Relaxed structures from a DFT study of BuPO3H2 adsorbed on bare TiN(100)

They can include metastable forms and reference structures, such as a clean host or a free molecule. Learned potentials proposed many of the starting structures, and made any amorphous part.

A slab (C4H11N80O3PTi80), relaxed in r2SCAN+rVV10 with the first 80 atoms held:
179
Lattice="13.3585 0 0 0 13.3585 0 0 0 30" pbc="T T F"
N 0 0 5
N 6.679 0 5
Ti 4.676 0.668 5
Ti 11.355 0.668 5
N 2.672 1.336 5
N 9.351 1.336 5
Ti 0.668 2.004 5
Ti 7.347 2.004 5
N 5.343 2.672 5
N 12.023 2.672 5
Ti 3.34 3.34 5
Ti 10.019 3.34 5
N 1.336 4.008 5
N 8.015 4.008 5
Ti 6.011 4.676 5
Ti 12.691 4.676 5
N 4.008 5.343 5
N 10.687 5.343 5
Ti 2.004 6.011 5
Ti 8.683 6.011 5
N 0 6.679 5
N 6.679 6.679 5
Ti 4.676 7.347 5
Ti 11.355 7.347 5
N 2.672 8.015 5
N 9.351 8.015 5
Ti 0.668 8.683 5
Ti 7.347 8.683 5
N 5.343 9.351 5
N 12.023 9.351 5
Ti 3.34 10.019 5
Ti 10.019 10.019 5
N 1.336 10.687 5
N 8.015 10.687 5
Ti 6.011 11.355 5
Ti 12.691 11.355 5
N 4.008 12.023 5
N 10.687 12.023 5
Ti 2.004 12.691 5
Ti 8.683 12.691 5
Ti 0 0 7.112
Ti 6.679 0 7.112
N 4.676 0.668 7.112
N 11.355 0.668 7.112
Ti 2.672 1.336 7.112
Ti 9.351 1.336 7.112
N 0.668 2.004 7.112
N 7.347 2.004 7.112
Ti 5.343 2.672 7.112
Ti 12.023 2.672 7.112
N 3.34 3.34 7.112
N 10.019 3.34 7.112
Ti 1.336 4.008 7.112
Ti 8.015 4.008 7.112
N 6.011 4.676 7.112
N 12.691 4.676 7.112
Ti 4.008 5.343 7.112
Ti 10.687 5.343 7.112
N 2.004 6.011 7.112
N 8.683 6.011 7.112
Ti 0 6.679 7.112
Ti 6.679 6.679 7.112
N 4.676 7.347 7.112
N 11.355 7.347 7.112
Ti 2.672 8.015 7.112
Ti 9.351 8.015 7.112
N 0.668 8.683 7.112
N 7.347 8.683 7.112
Ti 5.343 9.351 7.112
Ti 12.023 9.351 7.112
N 3.34 10.019 7.112
N 10.019 10.019 7.112
Ti 1.336 10.687 7.112
Ti 8.015 10.687 7.112
N 6.011 11.355 7.112
N 12.691 11.355 7.112
Ti 4.008 12.023 7.112
Ti 10.687 12.023 7.112
N 2.004 12.691 7.112
N 8.683 12.691 7.112
N 6.677 0.001 9.236
Ti 4.676 0.672 9.216
Ti 11.375 0.662 9.231
N 2.673 1.335 9.233
N 9.352 1.337 9.239
Ti 0.665 1.99 9.228
Ti 7.343 2.008 9.217
N 5.343 2.674 9.237
N 12.021 2.673 9.239
Ti 3.343 3.346 9.218
Ti 10.016 3.34 9.215
N 1.336 4.007 9.235
N 8.014 4.008 9.238
Ti 6.011 4.676 9.222
Ti 12.69 4.671 9.211
N 4.008 5.346 9.238
N 10.685 5.34 9.237
Ti 2.004 6.013 9.216
Ti 8.68 6.01 9.218
N 0.001 6.679 9.238
N 6.678 6.679 9.238
Ti 4.676 7.346 9.218
Ti 11.353 7.345 9.225
N 2.673 8.014 9.24
N 9.349 8.012 9.237
Ti 0.674 8.703 9.231
Ti 7.348 8.68 9.216
N 5.341 9.351 9.236
N 12.024 9.353 9.238
Ti 3.325 10.022 9.227
Ti 10.019 10.019 9.224
N 8.013 10.685 9.235
Ti 6.016 11.352 9.21
Ti 12.705 11.361 9.209
N 4.008 12.024 9.234
N 10.69 12.022 9.238
Ti 1.98 12.679 9.233
Ti 8.682 12.693 9.224
N 1.334 10.688 9.273
N -0.001 13.356 9.271
Ti 6.69 0 11.23
Ti 2.696 1.352 11.223
Ti 9.344 1.354 11.229
Ti 5.346 2.672 11.23
Ti 12.004 2.687 11.234
Ti 1.332 4.001 11.226
Ti 8.017 4.009 11.231
Ti 4.006 5.345 11.231
Ti 10.688 5.351 11.231
Ti 0.013 6.662 11.229
Ti 6.677 6.682 11.231
Ti 2.675 7.997 11.235
Ti 9.333 8.008 11.23
Ti 11.988 9.251 11.218
Ti 5.333 9.351 11.227
Ti 7.996 10.671 11.229
Ti 4.035 12.037 11.217
Ti 10.588 12.055 11.217
N 2.032 12.706 11.323
Ti 0.035 0.113 11.365
N 4.681 0.672 11.384
N 11.341 0.674 11.379
N 0.675 2.029 11.387
N 7.345 2.011 11.389
N 3.347 3.346 11.381
N 10.015 3.344 11.387
N 6.011 4.676 11.387
N 12.69 4.676 11.383
N 2.006 6.008 11.386
N 8.675 6.009 11.387
N 4.679 7.34 11.387
N 11.348 7.331 11.403
N 0.664 8.669 11.375
N 7.343 8.68 11.387
N 3.363 10.013 11.392
N 10.011 10.015 11.39
Ti 1.449 10.646 11.372
N 12.637 11.331 11.437
N 6.014 11.355 11.383
N 8.667 12.696 11.403
H 12.725 11.35 12.456
O 1.261 10.89 13.472
O 0.145 13.195 13.462
H 2.256 1.568 13.714
H 3.409 12.66 13.735
H 4.736 1.425 14.093
H 3.611 3.683 14.077
P 1.099 12.234 14.154
C 2.708 12.967 14.518
C 2.682 1.131 14.631
C 4.057 1.732 14.898
C 4.015 3.251 14.998
H 5.01 3.671 15.157
H 1.984 1.429 15.421
H 3.059 12.513 15.449
O 0.525 12.012 15.637
H 12.942 12.21 15.673
H 4.464 1.306 15.822
H 3.378 3.574 15.825

A slab (C4H11N80O3PTi80), relaxed in r2SCAN+rVV10 with the first 80 atoms held:
179
Lattice="13.3585 0 0 0 13.3585 0 0 0 30" pbc="T T F"
N 0 0 5
N 6.679 0 5
Ti 4.676 0.668 5
Ti 11.355 0.668 5
N 2.672 1.336 5
N 9.351 1.336 5
Ti 0.668 2.004 5
Ti 7.347 2.004 5
N 5.343 2.672 5
N 12.023 2.672 5
Ti 3.34 3.34 5
Ti 10.019 3.34 5
N 1.336 4.008 5
N 8.015 4.008 5
Ti 6.011 4.676 5
Ti 12.691 4.676 5
N 4.008 5.343 5
N 10.687 5.343 5
Ti 2.004 6.011 5
Ti 8.683 6.011 5
N 0 6.679 5
N 6.679 6.679 5
Ti 4.676 7.347 5
Ti 11.355 7.347 5
N 2.672 8.015 5
N 9.351 8.015 5
Ti 0.668 8.683 5
Ti 7.347 8.683 5
N 5.343 9.351 5
N 12.023 9.351 5
Ti 3.34 10.019 5
Ti 10.019 10.019 5
N 1.336 10.687 5
N 8.015 10.687 5
Ti 6.011 11.355 5
Ti 12.691 11.355 5
N 4.008 12.023 5
N 10.687 12.023 5
Ti 2.004 12.691 5
Ti 8.683 12.691 5
Ti 0 0 7.112
Ti 6.679 0 7.112
N 4.676 0.668 7.112
N 11.355 0.668 7.112
Ti 2.672 1.336 7.112
Ti 9.351 1.336 7.112
N 0.668 2.004 7.112
N 7.347 2.004 7.112
Ti 5.343 2.672 7.112
Ti 12.023 2.672 7.112
N 3.34 3.34 7.112
N 10.019 3.34 7.112
Ti 1.336 4.008 7.112
Ti 8.015 4.008 7.112
N 6.011 4.676 7.112
N 12.691 4.676 7.112
Ti 4.008 5.343 7.112
Ti 10.687 5.343 7.112
N 2.004 6.011 7.112
N 8.683 6.011 7.112
Ti 0 6.679 7.112
Ti 6.679 6.679 7.112
N 4.676 7.347 7.112
N 11.355 7.347 7.112
Ti 2.672 8.015 7.112
Ti 9.351 8.015 7.112
N 0.668 8.683 7.112
N 7.347 8.683 7.112
Ti 5.343 9.351 7.112
Ti 12.023 9.351 7.112
N 3.34 10.019 7.112
N 10.019 10.019 7.112
Ti 1.336 10.687 7.112
Ti 8.015 10.687 7.112
N 6.011 11.355 7.112
N 12.691 11.355 7.112
Ti 4.008 12.023 7.112
Ti 10.687 12.023 7.112
N 2.004 12.691 7.112
N 8.683 12.691 7.112
N 0.003 0 9.238
N 6.682 -0.001 9.239
Ti 4.678 0.68 9.224
Ti 11.363 0.664 9.214
N 2.671 1.335 9.24
N 9.35 1.335 9.238
Ti 0.67 2.004 9.216
Ti 7.335 2.027 9.236
N 12.022 2.672 9.235
Ti 3.36 3.332 9.231
Ti 10.007 3.344 9.223
N 1.336 4.006 9.238
Ti 6.017 4.664 9.205
Ti 12.686 4.676 9.211
N 4.008 5.344 9.236
N 10.688 5.345 9.239
Ti 2 6.014 9.224
Ti 8.675 5.991 9.231
N 6.679 6.677 9.237
N 13.355 6.681 9.236
Ti 4.677 7.349 9.225
Ti 11.354 7.35 9.216
N 2.668 8.018 9.236
N 9.352 8.014 9.239
Ti 0.666 8.686 9.217
Ti 7.349 8.684 9.227
N 5.342 9.354 9.236
N 12.023 9.352 9.238
Ti 3.337 10.019 9.217
Ti 10.023 10.024 9.216
N 1.335 10.689 9.238
N 8.016 10.689 9.237
Ti 6.009 11.349 9.209
Ti 12.69 11.355 9.222
N 4.007 12.024 9.236
N 10.689 12.024 9.237
Ti 2.002 12.691 9.218
Ti 8.687 12.687 9.216
N 5.345 2.673 9.274
N 8.013 4.008 9.271
Ti 0.001 0.003 11.231
Ti 2.654 1.333 11.234
Ti 9.37 1.313 11.219
Ti 12.016 2.674 11.226
Ti 1.318 3.995 11.228
Ti 3.904 5.381 11.213
Ti 10.702 5.361 11.233
Ti 0.007 6.678 11.231
Ti 6.712 6.781 11.22
Ti 2.663 8.035 11.229
Ti 9.37 8.022 11.229
Ti 12.024 9.349 11.23
Ti 5.327 9.369 11.232
Ti 1.338 10.689 11.231
Ti 8.017 10.676 11.232
Ti 4.006 12.032 11.228
Ti 10.687 12.02 11.231
Ti 6.691 13.327 11.222
N 7.364 1.968 11.346
N 4.67 0.646 11.393
N 11.361 0.661 11.386
N 0.665 2.002 11.386
Ti 5.307 2.558 11.369
N 3.325 3.346 11.373
N 10.043 3.33 11.383
Ti 8.129 3.977 11.368
N 5.991 4.733 11.407
N 12.691 4.676 11.382
N 1.986 6.019 11.403
N 8.691 6.027 11.375
N 4.67 7.354 11.385
N 11.359 7.351 11.387
N 0.665 8.692 11.387
N 7.353 8.7 11.405
N 3.335 10.023 11.388
N 10.027 10.021 11.387
N 6.011 11.352 11.383
N 12.691 11.355 11.385
N 1.997 12.688 11.387
N 8.689 12.684 11.399
H 5.961 4.64 12.425
O 5.532 2.836 13.448
O 7.855 3.906 13.433
H 7.764 1.178 13.941
H 6.891 6.099 13.957
P 6.829 3.09 14.2
H 4.826 7.551 14.241
H 6.313 8.481 14.432
O 7.471 1.71 14.695
H 4.808 5.048 14.903
C 6.51 6.38 14.947
C 5.715 7.676 14.867
C 5.685 5.235 15.535
H 7.408 6.528 15.558
C 6.446 3.917 15.743
H 5.385 7.998 15.857
H 5.846 3.222 16.336
H 7.384 4.085 16.279
H 5.293 5.558 16.505

A slab (C4H11N80O3PTi80), relaxed in r2SCAN+rVV10 with the first 80 atoms held:
179
Lattice="13.3585 0 0 0 13.3585 0 0 0 30" pbc="T T F"
N 0 0 5
N 6.679 0 5
Ti 4.676 0.668 5
Ti 11.355 0.668 5
N 2.672 1.336 5
N 9.351 1.336 5
Ti 0.668 2.004 5
Ti 7.347 2.004 5
N 5.343 2.672 5
N 12.023 2.672 5
Ti 3.34 3.34 5
Ti 10.019 3.34 5
N 1.336 4.008 5
N 8.015 4.008 5
Ti 6.011 4.676 5
Ti 12.691 4.676 5
N 4.008 5.343 5
N 10.687 5.343 5
Ti 2.004 6.011 5
Ti 8.683 6.011 5
N 0 6.679 5
N 6.679 6.679 5
Ti 4.676 7.347 5
Ti 11.355 7.347 5
N 2.672 8.015 5
N 9.351 8.015 5
Ti 0.668 8.683 5
Ti 7.347 8.683 5
N 5.343 9.351 5
N 12.023 9.351 5
Ti 3.34 10.019 5
Ti 10.019 10.019 5
N 1.336 10.687 5
N 8.015 10.687 5
Ti 6.011 11.355 5
Ti 12.691 11.355 5
N 4.008 12.023 5
N 10.687 12.023 5
Ti 2.004 12.691 5
Ti 8.683 12.691 5
Ti 0 0 7.112
Ti 6.679 0 7.112
N 4.676 0.668 7.112
N 11.355 0.668 7.112
Ti 2.672 1.336 7.112
Ti 9.351 1.336 7.112
N 0.668 2.004 7.112
N 7.347 2.004 7.112
Ti 5.343 2.672 7.112
Ti 12.023 2.672 7.112
N 3.34 3.34 7.112
N 10.019 3.34 7.112
Ti 1.336 4.008 7.112
Ti 8.015 4.008 7.112
N 6.011 4.676 7.112
N 12.691 4.676 7.112
Ti 4.008 5.343 7.112
Ti 10.687 5.343 7.112
N 2.004 6.011 7.112
N 8.683 6.011 7.112
Ti 0 6.679 7.112
Ti 6.679 6.679 7.112
N 4.676 7.347 7.112
N 11.355 7.347 7.112
Ti 2.672 8.015 7.112
Ti 9.351 8.015 7.112
N 0.668 8.683 7.112
N 7.347 8.683 7.112
Ti 5.343 9.351 7.112
Ti 12.023 9.351 7.112
N 3.34 10.019 7.112
N 10.019 10.019 7.112
Ti 1.336 10.687 7.112
Ti 8.015 10.687 7.112
N 6.011 11.355 7.112
N 12.691 11.355 7.112
Ti 4.008 12.023 7.112
Ti 10.687 12.023 7.112
N 2.004 12.691 7.112
N 8.683 12.691 7.112
N 0.004 0.003 9.238
N 6.68 0.001 9.241
Ti 4.67 0.672 9.213
Ti 11.353 0.655 9.225
N 2.671 1.337 9.237
N 9.349 1.335 9.236
Ti 0.671 2.006 9.214
Ti 7.343 2.004 9.212
N 5.342 2.671 9.236
N 12.023 2.671 9.235
Ti 3.339 3.341 9.221
Ti 10.02 3.344 9.206
N 1.336 4.008 9.237
N 8.015 4.008 9.234
Ti 6.008 4.669 9.213
Ti 12.695 4.677 9.213
N 4.009 5.343 9.237
N 10.69 5.341 9.237
Ti 2.008 6.007 9.215
Ti 8.687 6.023 9.225
N 0 6.678 9.237
N 6.678 6.681 9.236
Ti 4.672 7.346 9.213
Ti 11.337 7.356 9.233
N 2.673 8.014 9.236
Ti 0.67 8.681 9.226
Ti 7.372 8.698 9.236
N 5.345 9.349 9.241
N 12.019 9.352 9.244
Ti 3.339 10.02 9.205
Ti 10.015 10.021 9.169
N 1.336 10.689 9.236
Ti 6.021 11.352 9.23
Ti 12.672 11.357 9.233
N 4.008 12.024 9.235
Ti 2.005 12.692 9.214
Ti 8.694 12.665 9.237
N 9.354 8.025 9.257
N 8.021 10.685 9.288
N 10.684 12.013 9.257
Ti 0.022 0.009 11.23
Ti 6.667 0.031 11.229
Ti 2.672 1.334 11.229
Ti 9.333 1.361 11.219
Ti 5.344 2.674 11.229
Ti 12.023 2.659 11.226
Ti 1.334 4.007 11.229
Ti 8.015 4.021 11.226
Ti 4.006 5.345 11.229
Ti 10.707 5.321 11.23
Ti 0.008 6.657 11.226
Ti 6.654 6.669 11.219
Ti 2.661 8.014 11.23
Ti 5.314 9.329 11.229
Ti 12.139 9.313 11.233
Ti 1.357 10.706 11.226
Ti 4.019 12.022 11.227
Ti 9.334 7.88 11.323
N 7.316 8.672 11.343
Ti 10.753 12.142 11.323
N 8.665 12.719 11.342
N 4.67 0.68 11.385
N 11.364 0.695 11.397
N 0.678 2.008 11.385
N 7.343 2.012 11.384
N 3.339 3.341 11.384
N 10.018 3.34 11.379
N 6.001 4.672 11.384
N 12.696 4.668 11.383
N 2.006 6.002 11.387
N 8.674 5.985 11.396
N 4.668 7.342 11.385
N 11.373 7.332 11.378
N 0.684 8.677 11.403
N 3.336 10.019 11.382
Ti 7.861 10.738 11.377
N 5.983 11.364 11.411
N 12.715 11.356 11.378
N 2.01 12.696 11.382
N 10.096 9.993 11.62
P 9.798 10.092 13.247
O 9.27 8.329 13.386
O 10.433 11.822 13.385
O 8.351 10.575 13.488
H 8.326 8.392 13.58
H 9.64 12.337 13.579
H 12.014 10.3 14.137
H 11.442 8.598 14.154
C 11.173 9.638 14.362
C 10.783 9.787 15.833
H 9.919 9.148 16.046
H 10.471 10.819 16.023
H 12.794 10.056 16.537
H 12.245 8.392 16.562
C 11.932 9.421 16.767
C 11.558 9.566 18.235
H 10.715 8.921 18.49
H 11.268 10.594 18.465
H 12.391 9.301 18.888

A slab (C4H11N80O3PTi80), relaxed in r2SCAN+rVV10 with the first 80 atoms held:
179
Lattice="13.3585 0 0 0 13.3585 0 0 0 30" pbc="T T F"
N 0 0 5
N 6.679 0 5
Ti 4.676 0.668 5
Ti 11.355 0.668 5
N 2.672 1.336 5
N 9.351 1.336 5
Ti 0.668 2.004 5
Ti 7.347 2.004 5
N 5.343 2.672 5
N 12.023 2.672 5
Ti 3.34 3.34 5
Ti 10.019 3.34 5
N 1.336 4.008 5
N 8.015 4.008 5
Ti 6.011 4.676 5
Ti 12.691 4.676 5
N 4.008 5.343 5
N 10.687 5.343 5
Ti 2.004 6.011 5
Ti 8.683 6.011 5
N 0 6.679 5
N 6.679 6.679 5
Ti 4.676 7.347 5
Ti 11.355 7.347 5
N 2.672 8.015 5
N 9.351 8.015 5
Ti 0.668 8.683 5
Ti 7.347 8.683 5
N 5.343 9.351 5
N 12.023 9.351 5
Ti 3.34 10.019 5
Ti 10.019 10.019 5
N 1.336 10.687 5
N 8.015 10.687 5
Ti 6.011 11.355 5
Ti 12.691 11.355 5
N 4.008 12.023 5
N 10.687 12.023 5
Ti 2.004 12.691 5
Ti 8.683 12.691 5
Ti 0 0 7.112
Ti 6.679 0 7.112
N 4.676 0.668 7.112
N 11.355 0.668 7.112
Ti 2.672 1.336 7.112
Ti 9.351 1.336 7.112
N 0.668 2.004 7.112
N 7.347 2.004 7.112
Ti 5.343 2.672 7.112
Ti 12.023 2.672 7.112
N 3.34 3.34 7.112
N 10.019 3.34 7.112
Ti 1.336 4.008 7.112
Ti 8.015 4.008 7.112
N 6.011 4.676 7.112
N 12.691 4.676 7.112
Ti 4.008 5.343 7.112
Ti 10.687 5.343 7.112
N 2.004 6.011 7.112
N 8.683 6.011 7.112
Ti 0 6.679 7.112
Ti 6.679 6.679 7.112
N 4.676 7.347 7.112
N 11.355 7.347 7.112
Ti 2.672 8.015 7.112
Ti 9.351 8.015 7.112
N 0.668 8.683 7.112
N 7.347 8.683 7.112
Ti 5.343 9.351 7.112
Ti 12.023 9.351 7.112
N 3.34 10.019 7.112
N 10.019 10.019 7.112
Ti 1.336 10.687 7.112
Ti 8.015 10.687 7.112
N 6.011 11.355 7.112
N 12.691 11.355 7.112
Ti 4.008 12.023 7.112
Ti 10.687 12.023 7.112
N 2.004 12.691 7.112
N 8.683 12.691 7.112
N 0.003 0 9.237
N 6.681 0 9.236
Ti 4.678 0.681 9.222
Ti 11.363 0.664 9.214
N 2.67 1.335 9.239
N 9.35 1.335 9.237
Ti 0.669 2.004 9.216
Ti 7.336 2.027 9.239
N 12.022 2.672 9.235
Ti 3.36 3.333 9.231
Ti 10.007 3.344 9.223
N 1.336 4.006 9.238
Ti 6.018 4.663 9.205
Ti 12.686 4.676 9.212
N 4.009 5.343 9.238
N 10.688 5.345 9.239
Ti 2.001 6.013 9.225
Ti 8.676 5.99 9.231
N 6.679 6.678 9.238
N 13.355 6.68 9.237
Ti 4.675 7.348 9.224
Ti 11.354 7.35 9.216
N 2.668 8.018 9.237
N 9.352 8.014 9.239
Ti 0.666 8.685 9.217
Ti 7.35 8.686 9.225
N 5.341 9.353 9.236
N 12.023 9.351 9.238
Ti 3.336 10.018 9.216
Ti 10.023 10.024 9.216
N 1.335 10.688 9.238
N 8.016 10.689 9.236
Ti 6.009 11.349 9.208
Ti 12.69 11.355 9.222
N 4.006 12.024 9.235
N 10.689 12.024 9.237
Ti 2.001 12.691 9.217
Ti 8.687 12.687 9.216
N 5.345 2.674 9.273
N 8.013 4.008 9.274
Ti 0 0.003 11.231
Ti 2.653 1.332 11.233
Ti 9.375 1.312 11.218
Ti 12.016 2.675 11.226
Ti 1.318 3.995 11.228
Ti 3.907 5.379 11.217
Ti 10.701 5.361 11.234
Ti 0.007 6.678 11.231
Ti 6.71 6.782 11.217
Ti 2.664 8.034 11.23
Ti 9.369 8.022 11.228
Ti 12.024 9.349 11.23
Ti 5.327 9.371 11.229
Ti 1.337 10.689 11.231
Ti 8.017 10.676 11.231
Ti 4.005 12.031 11.226
Ti 10.686 12.019 11.231
Ti 6.687 13.325 11.218
N 7.365 1.968 11.349
N 4.668 0.644 11.386
N 11.361 0.66 11.385
N 0.664 2.002 11.385
Ti 5.3 2.56 11.372
N 3.323 3.344 11.374
N 10.041 3.331 11.388
Ti 8.129 3.976 11.374
N 5.982 4.73 11.417
N 12.691 4.676 11.383
N 1.986 6.019 11.404
N 8.688 6.027 11.376
N 4.671 7.355 11.39
N 11.358 7.351 11.387
N 0.665 8.691 11.387
N 7.352 8.7 11.402
N 3.335 10.022 11.387
N 10.027 10.021 11.386
N 6.01 11.351 11.382
N 12.691 11.355 11.385
N 1.996 12.687 11.387
N 8.688 12.685 11.399
H 6.023 4.666 12.437
O 5.527 2.772 13.44
O 7.802 3.931 13.45
H 7.788 1.144 13.659
P 6.845 2.991 14.167
O 7.555 1.594 14.487
H 4.815 4.801 15.099
H 6.335 5.685 15.12
C 5.728 4.965 15.682
C 6.491 3.643 15.794
H 5.901 2.898 16.336
H 7.436 3.775 16.328
H 3.653 6.703 16.333
H 5.165 7.61 16.344
C 4.581 6.864 16.888
C 5.359 5.563 17.033
H 4.766 4.836 17.599
H 6.271 5.735 17.615
H 4.319 7.287 17.859

A slab (C4H11N80O3PTi80), relaxed in r2SCAN+rVV10 with the first 80 atoms held:
179
Lattice="13.3585 0 0 0 13.3585 0 0 0 30" pbc="T T F"
N 0 0 5
N 6.679 0 5
Ti 4.676 0.668 5
Ti 11.355 0.668 5
N 2.672 1.336 5
N 9.351 1.336 5
Ti 0.668 2.004 5
Ti 7.347 2.004 5
N 5.343 2.672 5
N 12.023 2.672 5
Ti 3.34 3.34 5
Ti 10.019 3.34 5
N 1.336 4.008 5
N 8.015 4.008 5
Ti 6.011 4.676 5
Ti 12.691 4.676 5
N 4.008 5.343 5
N 10.687 5.343 5
Ti 2.004 6.011 5
Ti 8.683 6.011 5
N 0 6.679 5
N 6.679 6.679 5
Ti 4.676 7.347 5
Ti 11.355 7.347 5
N 2.672 8.015 5
N 9.351 8.015 5
Ti 0.668 8.683 5
Ti 7.347 8.683 5
N 5.343 9.351 5
N 12.023 9.351 5
Ti 3.34 10.019 5
Ti 10.019 10.019 5
N 1.336 10.687 5
N 8.015 10.687 5
Ti 6.011 11.355 5
Ti 12.691 11.355 5
N 4.008 12.023 5
N 10.687 12.023 5
Ti 2.004 12.691 5
Ti 8.683 12.691 5
Ti 0 0 7.112
Ti 6.679 0 7.112
N 4.676 0.668 7.112
N 11.355 0.668 7.112
Ti 2.672 1.336 7.112
Ti 9.351 1.336 7.112
N 0.668 2.004 7.112
N 7.347 2.004 7.112
Ti 5.343 2.672 7.112
Ti 12.023 2.672 7.112
N 3.34 3.34 7.112
N 10.019 3.34 7.112
Ti 1.336 4.008 7.112
Ti 8.015 4.008 7.112
N 6.011 4.676 7.112
N 12.691 4.676 7.112
Ti 4.008 5.343 7.112
Ti 10.687 5.343 7.112
N 2.004 6.011 7.112
N 8.683 6.011 7.112
Ti 0 6.679 7.112
Ti 6.679 6.679 7.112
N 4.676 7.347 7.112
N 11.355 7.347 7.112
Ti 2.672 8.015 7.112
Ti 9.351 8.015 7.112
N 0.668 8.683 7.112
N 7.347 8.683 7.112
Ti 5.343 9.351 7.112
Ti 12.023 9.351 7.112
N 3.34 10.019 7.112
N 10.019 10.019 7.112
Ti 1.336 10.687 7.112
Ti 8.015 10.687 7.112
N 6.011 11.355 7.112
N 12.691 11.355 7.112
Ti 4.008 12.023 7.112
Ti 10.687 12.023 7.112
N 2.004 12.691 7.112
N 8.683 12.691 7.112
N 6.681 0 9.235
Ti 11.367 0.645 9.233
Ti 4.674 0.668 9.217
N 2.672 1.337 9.24
N 9.352 1.338 9.239
Ti 0.665 1.991 9.225
Ti 7.339 2.008 9.215
N 5.341 2.672 9.238
N 12.02 2.672 9.238
Ti 3.341 3.34 9.219
Ti 10.015 3.343 9.215
N 1.336 4.005 9.236
N 8.013 4.007 9.237
Ti 6.012 4.675 9.222
Ti 12.693 4.681 9.21
N 4.008 5.342 9.239
N 10.686 5.341 9.236
Ti 2.007 6.012 9.217
Ti 8.679 6.007 9.216
N 0.002 6.676 9.236
N 6.679 6.679 9.238
Ti 4.677 7.345 9.218
Ti 11.352 7.344 9.225
N 2.676 8.012 9.237
N 9.35 8.017 9.238
Ti 0.668 8.682 9.224
Ti 7.348 8.681 9.216
N 5.348 9.35 9.237
N 12.023 9.352 9.235
Ti 3.344 10.017 9.225
Ti 10.025 10.04 9.23
N 1.335 10.687 9.235
N 8.015 10.686 9.239
Ti 6.017 11.354 9.212
Ti 12.685 11.367 9.202
N 4.008 12.024 9.238
Ti 1.984 12.697 9.231
Ti 8.696 12.687 9.225
N 10.689 12.023 9.273
N -0.001 13.357 9.273
Ti 2.688 1.338 11.234
Ti 9.337 1.36 11.222
Ti 5.342 2.669 11.231
Ti 12.009 2.699 11.223
Ti 1.336 3.998 11.228
Ti 8.015 4.01 11.231
Ti 4.005 5.342 11.231
Ti 10.686 5.354 11.231
Ti 0.017 6.661 11.23
Ti 6.678 6.682 11.231
Ti 2.679 7.996 11.231
Ti 9.332 8.008 11.228
Ti 11.989 9.247 11.213
Ti 5.336 9.352 11.232
Ti 1.44 10.651 11.213
Ti 8.002 10.67 11.234
Ti 4.027 12.036 11.228
Ti 6.689 13.357 11.227
N 11.338 0.703 11.337
Ti 0.034 0.113 11.37
N 4.679 0.67 11.386
N 0.673 2.027 11.391
N 7.341 2.012 11.387
N 3.347 3.342 11.387
N 10.013 3.347 11.395
N 6.011 4.676 11.386
N 12.691 4.678 11.384
N 2.007 6.008 11.389
N 8.675 6.01 11.387
N 4.679 7.339 11.388
N 11.35 7.33 11.405
N 0.672 8.677 11.387
N 7.344 8.68 11.387
N 3.358 10.012 11.406
N 10.014 10.004 11.375
N 12.715 11.305 11.401
N 6.012 11.355 11.383
Ti 10.576 12.062 11.37
N 2.019 12.685 11.374
N 8.661 12.7 11.389
H 12.703 11.338 12.421
O 10.876 12.119 13.447
O 13.167 13.257 13.448
P 11.953 12.825 14.249
H 12.371 9.988 14.286
H 0.596 10.767 14.291
H 11.001 1.388 14.459
H 0.115 7.738 14.616
H 1.696 8.513 14.616
C 13.116 10.47 14.935
O 11.338 0.705 15.053
C 0.856 8.226 15.256
C 12.496 11.725 15.557
C 0.257 9.445 15.945
H 1.216 7.49 15.975
H 11.636 11.468 16.18
H 13.223 12.251 16.181
H 12.787 9.141 16.593
H 1.004 9.912 16.595
